Relaxed structures from a DFT study of an N vacancy near the interface of SiO2 on the polar faces of GaN

They can include metastable forms and reference structures, such as a clean host or a free molecule. Learned potentials proposed many of the starting structures, and made any amorphous part.

A periodic cell (Ga158H12N149O146Si66, charge +2, net moment 1 μB), relaxed in HSE06:
531
Lattice="11.0371 11.4701 0 -11.9201 11.4701 0 0.483 -0.349 25.1699" pbc="T T T"
N -9.171 8.86 0.447
N 2.306 8.859 0.447
N -3.019 7.214 0.514
N -3.459 18.685 0.517
N -6.885 11.125 0.618
N 4.595 11.124 0.615
N -2.096 4.195 0.709
N 3.222 5.745 0.726
N 0.12 6.491 0.725
N -6.066 8.021 0.696
N 5.411 8.022 0.697
N -2.536 15.664 0.721
N 2.785 17.213 0.721
N -0.316 17.963 0.723
N -0.767 9.571 0.833
N -5.673 16.362 0.765
N 5.807 16.36 0.75
N -1.207 21.049 0.832
N -1.165 1.201 0.915
N 1.01 3.48 0.86
N -3.758 10.361 0.861
N 7.721 10.365 0.859
N -10.028 11.942 0.858
N 1.45 11.939 0.856
N -1.605 12.666 0.915
N -4.726 13.403 0.91
N 6.757 13.406 0.907
N 0.574 14.946 0.854
N -7.813 14.202 0.976
N 3.672 14.199 0.972
Ga -7.402 9.357 1.219
Ga 4.071 9.361 1.217
Ga -1.657 19.221 1.238
Ga -3.466 5.443 1.262
Ga 1.878 7.075 1.265
Ga -1.226 7.743 1.253
Ga -4.279 8.553 1.325
Ga 7.195 8.563 1.314
Ga -10.445 10.101 1.313
Ga 1.029 10.098 1.315
Ga -3.907 16.914 1.252
Ga 1.448 18.545 1.261
Ga -2.501 2.444 1.437
Ga 2.761 4.007 1.439
Ga -0.357 4.751 1.363
Ga 4.992 6.217 1.367
Ga -5.163 11.588 1.388
Ga 6.316 11.597 1.386
Ga -8.201 12.361 1.355
Ga 3.278 12.363 1.352
Ga -2.943 13.903 1.428
Ga 2.329 15.475 1.433
Ga -0.785 16.221 1.35
Ga 4.559 17.682 1.37
Ga 0.564 1.714 1.499
Ga -2.022 10.895 1.493
Ga 9.456 10.903 1.493
Ga 0.125 13.18 1.496
Ga -6.046 14.66 1.522
Ga 5.439 14.667 1.526
N -1.23 7.783 3.247
N -7.387 9.326 3.224
N 4.09 9.326 3.226
N -1.661 19.259 3.241
N -0.334 4.732 3.324
N -3.421 5.504 3.257
N -6.493 6.265 3.314
N 4.979 6.269 3.319
N 1.896 7.056 3.256
N -4.29 8.543 3.281
N 7.184 8.55 3.279
N -10.455 10.079 3.282
N 1.021 10.077 3.283
N -8.243 12.369 3.341
N 3.236 12.368 3.337
N -0.762 16.203 3.319
N -3.86 16.975 3.279
N 1.46 18.526 3.251
N 0.582 1.686 3.423
N -2.528 2.447 3.393
N 2.765 3.988 3.378
N -2.062 10.85 3.421
N 9.417 10.854 3.422
N -5.17 11.598 3.353
N 6.308 11.6 3.351
N 0.141 13.155 3.422
N -2.971 13.907 3.392
N -6.057 14.665 3.446
N 5.426 14.67 3.441
N 2.328 15.456 3.37
Ga 3.205 5.78 3.946
Ga 0.115 6.53 3.899
Ga -2.974 7.267 3.932
Ga -6.065 8.056 3.918
Ga 5.407 8.063 3.916
Ga -9.128 8.825 3.925
Ga 2.345 8.825 3.927
Ga -0.736 9.543 3.941
Ga -2.524 15.7 3.908
Ga -5.628 16.47 3.936
Ga 2.778 17.249 3.942
Ga -0.312 18.005 3.888
Ga -3.406 18.765 3.884
Ga -1.173 21.028 3.937
Ga -1.192 1.182 4.019
Ga 0.994 3.483 3.994
Ga -2.107 4.25 3.959
Ga -5.163 5.006 3.975
Ga -3.844 10.318 3.965
Ga 7.634 10.332 3.963
Ga -6.937 11.084 3.957
Ga 4.541 11.089 3.956
Ga -10.011 11.856 3.96
Ga 1.471 11.852 3.959
Ga -1.627 12.638 4.015
Ga -4.734 13.371 4.003
Ga 6.748 13.382 4.005
Ga -7.847 14.155 4.001
Ga 3.645 14.156 3.997
Ga 0.569 14.947 3.987
N 0.996 3.467 5.93
N -2.109 4.249 5.913
N -5.175 5.006 5.925
N 3.232 5.767 5.903
N 0.126 6.525 5.877
N -2.975 7.28 5.899
N 5.425 8.05 5.902
N -6.055 8.053 5.894
N -9.129 8.833 5.892
N 2.35 8.831 5.895
N -0.731 9.558 5.898
N -3.846 10.327 5.925
N 7.635 10.324 5.928
N -6.935 11.093 5.926
N 4.544 11.09 5.926
N -10.027 11.856 5.919
N 1.452 11.853 5.918
N 6.732 13.388 5.944
N 0.559 14.934 5.925
N -2.527 15.701 5.903
N -5.619 16.475 5.936
N 2.786 17.237 5.893
N -0.314 17.998 5.874
N -3.407 18.772 5.893
N -1.173 21.032 5.899
N -1.634 12.635 5.971
N 9.843 12.636 5.971
N -4.75 13.392 5.95
N -7.842 14.17 5.961
N 3.636 14.165 5.951
Ga -3.845 16.984 6.286
Ga -0.336 4.735 6.525
Ga 1.898 7.044 6.496
Ga -1.212 7.792 6.53
Ga -2.065 10.813 6.533
Ga 9.415 10.827 6.537
Ga -8.272 12.361 6.546
Ga 3.208 12.367 6.549
Ga -2.984 13.904 6.516
Ga 8.495 13.928 6.531
Ga -6.067 14.679 6.548
Ga 5.417 14.692 6.547
Ga 2.317 15.467 6.546
Ga -0.746 16.21 6.506
Ga 1.474 18.514 6.497
Ga -1.63 19.273 6.519
Ga 0.592 1.677 6.56
Ga 2.743 3.997 6.553
Ga -3.427 5.513 6.585
Ga 4.975 6.283 6.565
Ga -4.293 8.546 6.562
Ga 7.175 8.562 6.556
Ga -7.365 9.311 6.567
Ga 4.105 9.318 6.569
Ga 1.012 10.084 6.569
Ga -5.168 11.594 6.562
Ga 6.309 11.607 6.558
Ga 0.157 13.142 6.556
Ga 4.544 17.744 6.565
Ga 0.578 21.556 6.565
N 1.919 7.053 8.428
N 1.483 18.515 8.428
N 0.605 1.666 8.52
N 2.715 4.01 8.5
N -0.341 4.715 8.471
N 4.995 6.273 8.544
N -1.221 7.8 8.486
N 7.188 8.541 8.531
N -4.286 8.557 8.528
N -7.353 9.313 8.545
N 4.128 9.309 8.55
N 1.012 10.094 8.548
N -2.05 10.807 8.486
N 9.432 10.803 8.493
N -5.16 11.615 8.523
N 6.316 11.606 8.518
N -8.282 12.362 8.502
N 3.197 12.371 8.503
N 0.161 13.141 8.517
N -3.016 13.93 8.451
N 8.476 13.922 8.46
N -6.078 14.703 8.509
N 5.399 14.699 8.496
N 2.275 15.483 8.492
N -0.777 16.194 8.457
N 4.544 17.742 8.53
N -1.657 19.264 8.482
N 0.574 21.558 8.547
N -3.45 5.51 8.55
Ga 0.143 6.521 8.996
Ga -1.641 12.617 9.005
Ga 9.823 12.648 9.007
Ga -0.27 17.996 9.005
Ga -2.113 4.222 9.122
Ga 2.326 8.802 9.141
Ga -6.935 11.123 9.122
Ga 4.538 11.135 9.123
Ga -4.767 13.407 9.145
Ga 6.719 13.423 9.123
Ga -7.91 14.169 9.066
Ga 3.611 14.197 9.057
Ga 1.896 20.265 9.139
Ga 0.96 3.458 9.186
Ga 3.162 5.78 9.179
Ga -2.972 7.283 9.192
Ga -6.018 8.022 9.201
Ga 5.446 8.035 9.228
Ga -0.733 9.538 9.205
Ga -3.809 10.334 9.159
Ga 7.668 10.373 9.166
Ga -10.022 11.863 9.226
Ga 1.466 11.864 9.228
Ga 0.561 14.916 9.19
Ga -2.424 15.577 9.162
Ga 5.821 16.455 9.235
Ga 2.777 17.244 9.174
Ga -1.159 21.038 9.216
Ga -3.359 18.932 9.266
Ga -5.927 16.376 9.381
N 0.217 6.521 10.861
N -1.699 12.662 10.877
N 9.786 12.65 10.882
N -7.932 14.224 10.948
N 3.537 14.233 10.939
N -0.226 17.992 10.863
N -2.58 15.688 11.043
N -2.126 4.205 11.059
N 3.223 5.767 11.097
N 2.367 8.802 11.087
N -3.741 10.37 11.103
N 7.736 10.364 11.108
N -6.952 11.148 11.104
N 4.527 11.156 11.102
N -4.806 13.428 11.084
N 6.677 13.427 11.069
N 2.78 17.237 11.097
N 1.927 20.272 11.086
N 0.891 3.429 11.208
N -2.975 7.272 11.167
N -5.997 8.051 11.218
N 5.471 8.055 11.236
N -0.694 9.489 11.244
N 0.438 14.9 11.203
N 5.771 16.425 11.245
N -3.417 18.744 11.174
N -10 11.875 11.278
N 1.482 11.881 11.28
N -5.734 16.416 11.296
N -1.138 20.951 11.251
Ga -7.353 9.335 11.47
Ga 4.111 9.356 11.481
Ga -0.385 4.846 11.604
Ga -0.806 16.324 11.614
Ga 0.423 1.572 11.702
Ga -1.14 7.594 11.669
Ga -1.947 10.907 11.669
Ga 9.533 10.914 11.681
Ga -5.127 11.615 11.691
Ga 6.349 11.639 11.697
Ga -8.188 12.505 11.733
Ga 3.301 12.526 11.738
Ga -0.018 13.036 11.709
Ga -3.012 13.869 11.663
Ga 8.474 13.888 11.653
Ga 5.272 14.592 11.72
Ga -1.554 19.066 11.701
Ga 2.704 3.995 11.789
Ga -3.464 5.45 11.764
Ga 1.877 7.005 11.78
Ga -6.218 14.548 11.784
Ga 2.274 15.471 11.786
Ga -3.915 16.924 11.761
Ga 1.459 18.474 11.781
Ga -4.212 8.618 11.879
Ga 7.242 8.642 11.903
Ga 1.088 10.038 11.922
Ga 0.655 21.505 11.927
Ga 4.872 6.294 12.002
Ga 4.473 17.737 11.958
O -0.862 6.052 13.046
O -1.323 17.524 13.042
O -0.956 11.829 13.158
O 10.518 11.809 13.168
O -7.061 13.519 13.22
O 4.432 13.523 13.195
H 2.749 3.942 13.317
H 1.681 6.927 13.294
H 2.255 15.395 13.314
H 1.196 18.409 13.288
O -5.267 11.34 13.435
O 6.194 11.281 13.425
O -2.959 13.494 13.422
O 8.493 13.453 13.409
O -3.297 5.31 13.549
O -3.743 16.762 13.537
O 7.408 8.938 13.684
O -4.084 8.967 13.662
O -9.998 9.775 13.665
O 1.481 9.77 13.659
O 4.788 6.392 13.81
O 4.343 17.854 13.775
Si -1.882 5.582 14.242
Si -2.086 12.418 14.242
Si 9.38 12.405 14.242
Si -2.335 17.048 14.248
Si -4.404 10.382 14.39
Si 7.072 10.361 14.403
O -2.97 11.138 14.708
O 8.5 11.123 14.717
Si -6.981 13.894 14.833
Si 4.507 13.894 14.806
O -1.338 4.248 14.945
O 3.134 8.065 14.925
O -5.876 15.099 14.883
O 5.61 15.099 14.875
O -1.776 15.725 14.948
O 2.704 19.536 14.903
Si -9.095 9.488 14.956
Si 2.376 9.492 14.957
O -7.926 10.623 14.975
O 3.552 10.619 14.967
Si 3.91 6.669 15.145
Si 3.485 18.137 15.117
O 2.807 5.475 15.314
O -1.864 6.823 15.277
O -8.431 14.382 15.337
O 3.055 14.382 15.316
O 2.374 16.948 15.303
O -2.324 18.298 15.265
O -0.9 1.685 15.449
O -1.329 13.161 15.452
O 0.968 3.503 15.687
O 6.107 10.25 15.707
O -5.364 10.262 15.699
O -6.511 12.665 15.747
O 4.973 12.661 15.723
O 0.534 14.983 15.675
Si -0.598 3.208 15.931
Si 2.475 4.022 15.942
Si -1.027 14.684 15.933
Si 2.047 15.493 15.926
O -4.107 5.825 16.028
Si -6.739 11.073 15.988
Si 4.735 11.076 15.981
O -4.56 17.301 16.019
Si -5.155 15.778 16.174
Si 6.329 15.774 16.168
O 1.516 9.578 16.303
O 1.082 21.029 16.304
Si -2.964 6.93 16.446
Si -3.418 18.406 16.443
O -6.696 6.774 16.526
O 4.769 6.772 16.551
O -3.295 8.505 16.67
O 8.18 8.51 16.668
O -4.023 14.765 16.704
O 7.45 14.752 16.707
O -0.989 9.853 16.858
O -1.426 21.316 16.857
O -6.306 15.907 17.306
O 5.172 15.907 17.295
O -1.144 3.346 17.462
O 2.613 4.123 17.52
Si -2.462 9.633 17.5
Si 0.481 9.583 17.516
Si 9.02 9.635 17.5
O -7.228 10.793 17.498
O 4.241 10.805 17.492
O -1.58 14.822 17.461
O 2.177 15.585 17.507
Si 0.045 21.047 17.515
O -3.372 10.956 17.685
O 8.114 10.96 17.685
Si 4.824 17.398 17.848
Si 5.261 5.923 17.869
O -2.367 6.449 17.867
O -2.815 17.916 17.857
Si -2.67 3.193 18.048
Si -3.105 14.665 18.046
O 0.531 8.155 18.299
O 0.087 19.623 18.305
O -10.584 10.783 18.532
O 0.889 10.785 18.537
O -4.88 6.419 18.677
O 6.6 6.415 18.685
O -3.346 13.278 18.812
O 8.13 13.278 18.822
Si 2.74 4.857 18.934
O 4.06 5.805 18.933
Si 2.305 16.327 18.917
O 3.616 17.286 18.907
O -2.096 9.194 19.02
O 9.378 9.187 19.018
Si -7.034 11.278 19.032
Si 4.443 11.279 19.028
Si -3.907 11.776 18.993
Si 7.572 11.776 18.994
O -3.133 4.349 19.093
Si -3.35 5.956 19.061
O -3.567 15.819 19.094
Si -3.788 17.425 19.061
O 1.455 5.793 19.223
O -5.494 11.732 19.157
O 5.985 11.725 19.15
O 1.014 17.256 19.21
O -7.922 12.612 19.288
O 3.558 12.612 19.292
Si 0.986 7.295 19.599
Si 0.551 18.756 19.596
O 2.472 15.113 19.946
O 2.9 3.637 19.956
O -7.447 10.033 20.009
O 4.033 10.03 20.003
Si -10.726 11.315 20.062
Si 0.753 11.324 20.065
O 2.261 8.04 20.248
O 1.83 19.497 20.242
O 1.652 1.38 20.288
O -3.318 11.084 20.339
O 8.156 11.075 20.339
O 1.205 12.863 20.277
Si -8.792 13.552 20.289
Si 2.685 13.557 20.286
Si -2.044 10.1 20.367
Si 9.433 10.097 20.364
O -3.317 18.081 20.449
O -2.885 6.612 20.452
O -0.776 11.086 20.508
O 10.699 11.086 20.496
O -0.256 7.141 20.648
O -0.688 18.601 20.652
Si -8.606 9.358 20.935
Si 2.873 9.368 20.937
O -9.796 10.443 21.046
O 1.694 10.465 21.05
Si -1.72 7.361 21.291
Si -2.152 18.829 21.29
O -2.019 8.944 21.479
O -2.45 20.411 21.478
O -7.96 13.657 21.669
O 3.504 13.657 21.674
O -6.56 11.521 22.348
O 4.916 11.52 22.343
O -8.231 8.923 22.463
O 3.247 8.93 22.466
O -1.829 6.757 22.818
Si -7.086 12.954 22.809
Si 4.386 12.953 22.806
O -2.269 18.224 22.817
O -5.751 8.965 23.425
O 5.733 8.965 23.425
O 4.935 4.499 23.512
O 1.137 7.646 23.526
O 4.495 15.97 23.5
O 0.694 19.121 23.528
O -1.691 2.237 23.63
O -0.415 4.601 23.554
O 2.337 5.042 23.575
O -5.881 13.724 23.583
O -2.135 13.707 23.643
O 5.589 13.722 23.582
O -0.854 16.071 23.566
O 1.898 16.512 23.57
O -3.109 4.422 23.651
O -4.506 6.567 23.663
O 6.974 6.568 23.666
O -3.549 15.899 23.669
O 1.126 1.185 23.753
O 4.274 6.924 23.82
O -3.166 8.637 23.848
Si 2.302 8.701 23.78
Ga -5.872 10.704 23.784
Ga 5.607 10.707 23.779
O -4.13 11.228 23.837
O 7.351 11.226 23.829
O 0.683 12.655 23.753
O 3.832 18.395 23.82
Si 1.865 20.171 23.78
Ga 0.773 5.899 23.928
Si -2.951 7.051 23.94
O 8.32 8.637 23.851
O -9.811 10.201 23.886
O 1.656 10.198 23.887
O -1.569 10.65 23.85
O 9.914 10.653 23.852
Ga 0.339 17.372 23.923
Si -3.391 18.521 23.938
O -8.215 12.512 23.959
O 3.263 12.502 23.959
Ga -5.312 15.481 23.965
Ga 6.167 15.48 23.961
Ga -0.62 0.897 24.104
Si -1.682 3.775 24.052
Si 3.782 5.393 24.096
Si -5.74 7.563 24.095
Si 5.738 7.564 24.094
Ga -1.062 12.36 24.102
Si -2.121 15.245 24.06
Si 3.346 16.862 24.091
Si -3.034 10.168 24.26
Si 8.448 10.171 24.258
Si 1.878 11.747 24.265
Si -9.597 11.751 24.267
H 1.504 3.076 25.008
H -0.34 9.344 24.988
H 1.069 14.538 25.003
H -0.781 20.828 24.987
H -4.274 13.016 25.055
H 7.211 13.024 25.052
H -7.253 13.867 25.131
H 4.24 13.867 25.127
